Relaxed crystal structures

ZrSbSe2 (P-3m1), relaxed in r2SCAN+rVV10:
{"group": "P-3m1", "cell": {"a": 3.836, "c": 17.346}, "sites": [["Zr", "2c", 0, 0, 0.1768], ["Se", "2d", "1/3", "2/3", 0.0879], ["Se", "2d", "2/3", "1/3", 0.267], ["Sb", "2d", "1/3", "2/3", 0.4494]]}

ThSbSe2 (P-3m1), relaxed in r2SCAN+rVV10:
{"group": "P-3m1", "cell": {"a": 4.27, "c": 17.333}, "sites": [["Th", "2c", 0, 0, 0.1795], ["Se", "2d", "1/3", "2/3", 0.0906], ["Se", "2d", "2/3", "1/3", 0.2687], ["Sb", "2d", "1/3", "2/3", 0.4551]]}

Ba2Sb2Se5 (P-3m1), relaxed in r2SCAN+rVV10:
{"group": "P-3m1", "cell": {"a": 4.309, "c": 17.233}, "sites": [["Se", "1a", 0, 0, 0], ["Ba", "2d", "1/3", "2/3", 0.1186], ["Se", "2d", "2/3", "1/3", 0.2369], ["Sb", "2c", 0, 0, 0.3425], ["Se", "2d", "1/3", "2/3", 0.4236]]}

MoSbSe2 (P3m1), relaxed in r2SCAN+rVV10:
{"group": "P3m1", "cell": {"a": 6.608, "c": 12.32}, "sites": [["Mo", "1a", 0, 0, 0], ["Mo", "3d", 0.5003, 0.4997, 0.0005], ["Se", "1c", "2/3", "1/3", 0.1357], ["Se", "3d", 0.1667, 0.8333, 0.1348], ["Se", "1c", "2/3", "1/3", 0.8654], ["Se", "3d", 0.1673, 0.8327, 0.866], ["Sb", "3d", 0.8566, 0.1434, 0.424], ["Sb", "1a", 0, 0, 0.612]]}

Mo2Sb3Se4 (P3), no spin, relaxed in r2SCAN+rVV10:
{"group": "P3", "cell": {"a": 6.734, "c": 12.257}, "sites": [["Mo", "1a", 0, 0, 0], ["Mo", "3d", 0.5007, 0.5009, 0.0005], ["Se", "1c", "2/3", "1/3", 0.1348], ["Se", "3d", 0.165, 0.8318, 0.1337], ["Se", "1c", "2/3", "1/3", 0.8682], ["Se", "3d", 0.1661, 0.8327, 0.8663], ["Sb", "3d", 0.3359, 0.0019, 0.4302], ["Sb", "1a", 0, 0, 0.5676], ["Sb", "1b", "1/3", "2/3", 0.5682], ["Sb", "1c", "2/3", "1/3", 0.5694]]}

NaSbSe2 (Fd-3m), relaxed in r2SCAN+rVV10:
{"group": "Fd-3m", "origin": 2, "cell": {"a": 11.736}, "sites": [["Sb", "16c", 0, 0, 0], ["Na", "16d", 0.5, 0.5, 0.5], ["Se", "32e", 0.2462, 0.2462, 0.2462]]}
